Relaxed structures from a DFT study of an ordered monolayer of the aminosilane C12H29NSi (O-H* + R-SiMe2(NMe2) → O-SiMe2R* + HNMe2, R = octyl) on α-cristobalite SiO2(101) with 4.9 single silanols per nm²; 2.45 molecules per nm², 2 per cell

They can include metastable forms, forms that only their symmetry keeps from distorting, and reference structures, such as a clean host or a free molecule. Many lattices were held, and may come from another functional. Learned potentials proposed many of the starting structures, and made any amorphous part.

A slab (20 C, 52 H, 32 O and 18 Si atoms), relaxed in rev-vdW-DF2 with the first 20 atoms held:
122
Lattice="7.4545 -6.3459 0 5.4021 6.3459 0 0 0 42" pbc="T T F"
H 10.807 -0.359 1
H 7.08 2.814 1
H 5.457 -2.989 1.474
H 1.73 0.184 1.474
O 9.588 -2.071 2.332
O 5.86 1.102 2.332
Si 10.316 -0.631 2.355
Si 6.589 2.542 2.355
Si 5.981 -2.879 2.843
Si 2.254 0.294 2.843
O 9.267 0.518 2.774
O 5.539 3.691 2.774
O 7.454 -3.53 2.898
O 3.727 -0.357 2.898
Si 8.959 -3.156 3.345
O 6.11 -1.333 3.29
Si 5.232 0.017 3.345
O 2.383 1.84 3.29
O 11.533 -0.595 3.414
O 7.806 2.577 3.414
O 5.014 -3.665 3.895
O 1.285 -0.499 3.897
Si 9.11 1.715 3.869
Si 5.376 4.883 3.868
O 8.923 -2.501 4.846
O 5.27 0.678 4.831
O 5.168 4.236 5.346
O 8.962 1.098 5.367
O 4.011 -1.076 6.326
Si 4.71 0.394 6.327
O 7.769 -4.245 6.443
Si 8.442 -2.765 6.38
O 3.621 1.531 6.733
Si 5.84 4.37 6.826
O 7.371 -1.653 6.903
Si 9.593 1.273 6.862
O 7.321 3.7 6.867
O 11.064 0.592 7.01
O 0.621 -0.413 7.22
O 4.365 -3.506 7.274
Si 3.406 -2.189 7.35
Si 7.203 -5.403 7.432
O 9.727 -2.649 7.372
O 5.939 0.488 7.39
Si 3.497 2.731 7.839
Si 7.223 -0.377 7.912
O 8.574 0.536 7.892
O 4.881 3.59 7.889
O 3.298 -1.619 8.88
O 7.389 -4.946 8.984
O 3.223 2.153 9.347
H 4.113 -1.45 9.387
O 6.946 -0.795 9.461
H 10.231 -0.513 9.506
H 2.316 1.817 9.495
H 6.1 2.249 9.509
H 4.301 4.963 9.838
H 4.666 -3.829 10.038
H 7.77 2.326 10.123
C 11.077 -0.598 10.206
Si 6.602 -5.336 10.43
C 6.746 1.998 10.362
H 6.087 -2.949 10.655
H 4.174 0.185 10.745
C 5.492 -3.871 10.767
Si 6.661 0.187 10.815
H 1.539 -0.929 11.08
H 10.684 -0.945 11.175
H 6.397 2.598 11.221
C 4.941 -0.205 11.437
H 8.697 -2.11 11.59
H 4.766 -1.277 11.618
H 8.71 -4.827 11.662
C 7.877 -5.544 11.8
H 5.059 -3.891 11.779
H 8.877 0.395 11.801
C 0.974 -0.624 11.982
C 7.964 -0.141 12.126
H 5.537 5.004 12.067
H 4.789 0.316 12.396
H 8.286 3.837 12.426
C 8.341 -1.582 12.495
H 7.381 -5.223 12.739
H 7.452 -2.142 12.845
H 3.031 3.001 12.811
H 7.624 0.402 13.032
H 2.698 -0.038 13.141
C 1.872 -0.767 13.214
H 10.222 -0.894 13.308
C 7.853 4.173 13.388
C 9.431 -1.623 13.575
H 7.035 3.46 13.614
H 9.717 2.221 13.709
C 10.077 -2.992 13.78
H 4.876 1.731 13.99
H 9.308 -3.731 14.076
H 1.298 -0.487 14.121
H 4.364 -1.588 14.196
C 3.527 -2.258 14.473
H 9.009 -1.258 14.532
H 4.493 4.137 14.543
C 9.472 2.673 14.689
H 11.531 0.754 14.803
C 3.744 3.368 14.821
C 4.441 2.015 14.968
H 6.099 -3.083 15.141
H 8.68 2.032 15.121
H 6.646 0.308 15.163
H 3.689 1.237 15.203
H 3.128 -1.865 15.429
C 5.311 -3.724 15.582
C 11.251 1.203 15.771
H 6.301 2.754 15.787
H 3.335 3.682 15.801
C 5.545 1.984 16.026
C 6.215 0.613 16.132
H 10.491 0.546 16.227
H 6.74 -5.16 16.419
H 5.488 -0.162 16.425
H 5.073 -3.28 16.566
H 7.029 0.61 16.874
H 5.12 2.267 17.007

A slab (20 C, 52 H, 32 O and 18 Si atoms), relaxed in rev-vdW-DF2 with the first 20 atoms held:
122
Lattice="9.1294 3.173 0 1.6749 9.5189 0 0 0 42" pbc="T T F"
H 7.08 2.814 1
H 3.353 5.987 1
H 7.132 6.53 1.474
H 3.405 9.703 1.474
O 2.133 4.275 2.332
O 7.535 10.621 2.332
Si 6.589 2.542 2.355
Si 2.862 5.715 2.355
O 5.539 3.691 2.774
Si 7.656 6.64 2.843
O 1.812 6.864 2.774
Si 3.929 9.813 2.843
O 9.129 5.989 2.898
O 5.402 9.162 2.898
O 2.383 1.84 3.29
Si 1.505 3.19 3.345
O 7.785 8.186 3.29
Si 6.907 9.536 3.345
O 4.078 5.75 3.414
O 9.481 12.096 3.414
Si 5.374 4.885 3.862
O 6.688 5.844 3.895
Si 1.653 8.06 3.884
O 2.962 9.023 3.894
O 1.587 3.813 4.843
O 6.877 10.202 4.842
O 5.127 4.251 5.336
O 1.477 7.492 5.405
Si 0.91 3.548 6.29
O 9.273 5.279 6.257
O 5.454 8.533 6.293
Si 6.251 9.956 6.325
O 8.979 7.929 6.556
O 3.569 1.624 6.795
Si 5.693 4.485 6.842
O 7.154 3.789 7.006
Si 1.971 7.659 6.959
O 5.896 6.067 7.144
O 3.449 7.023 7.197
Si 8.671 4.263 7.384
Si 5.014 7.412 7.399
O 2.079 9.225 7.403
O 7.465 9.936 7.417
O 2.019 3.612 7.483
Si 8.764 9.019 7.75
Si 3.367 2.798 7.923
O 4.654 3.807 7.89
O 10.051 10.008 7.905
O 8.734 5.057 8.809
O 5.3 7.953 8.918
H 8.708 7.257 9.137
H 6.249 8.076 9.144
O 8.404 8.19 9.133
O 3.17 2.252 9.429
H 7.778 11.455 9.657
H 5.947 4.121 9.927
H 9.992 11.684 10.012
H 2.514 9.08 10.317
Si 8.348 4.618 10.402
H 6.167 5.824 10.368
H 7.562 9.921 10.525
C 6.501 4.798 10.591
C 7.399 11.008 10.588
C 10.593 12.373 10.623
Si 3.91 1.865 10.886
H 0.681 3.377 10.905
H 4.873 8.983 10.914
H 3.946 5.095 11.133
H 8.014 11.384 11.419
C 9.19 5.881 11.532
H 6.205 4.573 11.63
H 2.281 4.727 11.573
C 4.79 9.851 11.584
H 10.502 12.052 11.673
H 7.387 7.093 11.76
H 3.728 10.016 11.803
C 3.322 4.665 11.935
H 0.779 2.196 12.197
C 3.69 3.2 12.213
H 3.466 7.462 12.31
H 9.215 8.612 12.32
C 8.213 6.709 12.386
H 5.283 9.605 12.54
H 4.648 3.179 12.774
H 2.947 2.795 12.929
H 1.883 6.911 12.873
H 7.735 6.052 13.139
C 2.958 6.93 13.134
C 8.845 7.909 13.091
C 3.474 5.496 13.215
H 6.89 8.735 13.446
H 4.544 5.505 13.508
H 2.877 9.673 13.61
H 8.575 10.611 13.565
H 9.73 7.595 13.677
H 2.947 4.974 14.039
C 7.844 8.63 13.996
H 10.54 12.153 14.311
C 3.153 7.698 14.445
C 2.503 9.082 14.464
C 8.296 10.015 14.456
H 4.238 7.801 14.647
H 6.291 10.801 14.649
H 6.193 3.236 14.668
H 0.943 2.338 14.863
H 7.615 7.997 14.876
H 9.217 9.93 15.065
C 7.226 10.773 15.243
H 2.746 7.095 15.282
H 8.539 4.912 15.536
C 5.953 2.686 15.6
C 0.501 1.764 15.696
C 2.759 9.871 15.749
H 3.927 3.469 15.791
H 3.85 9.929 15.925
H 6.887 2.669 16.191
H 6.981 10.218 16.169
C 4.865 3.434 16.37
H 0.694 2.324 16.624
H 5.16 4.472 16.589
H 2.34 9.32 16.612
H 4.647 2.936 17.328

A slab (20 C, 52 H, 32 O and 18 Si atoms), relaxed in rev-vdW-DF2 with the first 20 atoms held:
122
Lattice="7.4545 -6.3459 0 5.4021 6.3459 0 0 0 42" pbc="T T F"
H 10.807 -0.359 1
H 7.08 2.814 1
H 5.457 -2.989 1.474
H 1.73 0.184 1.474
O 9.588 -2.071 2.332
O 5.86 1.102 2.332
Si 10.316 -0.631 2.355
Si 6.589 2.542 2.355
Si 5.981 -2.879 2.843
Si 2.254 0.294 2.843
O 9.267 0.518 2.774
O 5.539 3.691 2.774
O 7.454 -3.53 2.898
O 3.727 -0.357 2.898
Si 8.959 -3.156 3.345
O 6.11 -1.333 3.29
Si 5.232 0.017 3.345
O 2.383 1.84 3.29
O 11.533 -0.595 3.414
O 7.806 2.577 3.414
O 5.015 -3.672 3.896
O 1.286 -0.497 3.896
Si 9.105 1.715 3.864
Si 5.378 4.884 3.87
O 5.279 0.663 4.839
O 8.943 -2.514 4.854
O 8.899 1.096 5.352
O 5.193 4.249 5.356
O 4.071 -1.148 6.314
Si 4.746 0.333 6.336
O 7.779 -4.308 6.376
Si 8.461 -2.831 6.38
O 11.051 0.521 6.846
Si 9.582 1.218 6.825
O 3.636 1.44 6.77
Si 5.855 4.359 6.844
O 7.388 -1.733 6.926
O 7.344 3.709 6.893
O 4.371 -3.577 7.283
O 0.594 -0.434 7.304
Si 7.144 -5.425 7.372
O 9.734 -2.754 7.393
Si 3.45 -2.235 7.357
O 5.974 0.421 7.401
Si 7.255 -0.448 7.925
O 8.609 0.458 7.878
Si 3.529 2.658 7.854
O 4.903 3.531 7.872
O 7.15 -4.865 8.894
O 3.389 -1.65 8.886
H 4.223 -1.515 9.372
O 3.341 2.116 9.387
O 7.003 -0.849 9.481
H 10.156 -0.5 9.551
H 2.505 1.663 9.601
H 6.152 2.233 9.655
H 4.194 4.873 9.687
H 7.886 2.225 10.07
C 11.055 -0.677 10.161
Si 6.697 -5.493 10.39
C 6.883 1.936 10.422
H 1.428 -0.19 10.472
H 4.757 -4.002 10.799
H 4.284 0.103 10.807
Si 6.769 0.118 10.852
H 6.309 -3.161 11.05
H 10.729 -1.062 11.14
C 5.77 -4.104 11.227
C 0.834 0.339 11.248
H 6.664 2.528 11.329
C 5.06 -0.284 11.487
H 8.766 -2.223 11.58
H 4.902 -1.362 11.645
H 1.427 1.222 11.557
H 2.422 -1.735 11.948
H 8.997 0.273 11.88
C 8.067 -0.254 12.162
H 5.356 4.923 12.187
H 5.67 -4.252 12.314
C 6.067 5.73 12.447
C 8.39 -1.717 12.491
H 4.899 0.21 12.46
H 7.47 -2.257 12.782
C 1.996 -1.25 12.847
H 3.017 2.755 12.882
H 2.709 -0.453 13.122
H 7.709 0.262 13.079
H 8.946 2.854 13.216
H 0.221 -0.078 13.308
H 10.275 -1.182 13.419
C 9.418 -1.856 13.618
C 9.943 -3.279 13.806
H 6.558 3.309 13.752
H 9.09 -3.978 13.922
C 7.337 4.067 13.975
H 4.64 1.345 14.171
C 8.686 3.369 14.16
H 4.07 -2.211 14.311
H 10.298 1.121 14.474
H 8.967 -1.496 14.563
H 4.231 3.682 14.933
H 7.027 4.555 14.921
C 3.43 2.92 15.003
H 3.265 0.764 15.119
C 4.062 1.533 15.097
H 7.948 1.602 15.172
C 8.741 2.363 15.307
H 6.205 -0.233 15.388
C 10.095 1.658 15.42
H 5.491 -3.929 15.52
H 2.876 3.143 15.935
C 5.632 -0.052 16.314
C 4.987 1.334 16.298
H 5.772 2.111 16.284
H 8.512 2.875 16.263
H 4.867 -0.844 16.387
H 9.38 -0.093 16.507
H 11.136 0.158 16.629
C 10.165 0.677 16.589
H 6.323 -0.173 17.163
H 4.416 1.492 17.231
H 10.021 1.196 17.55
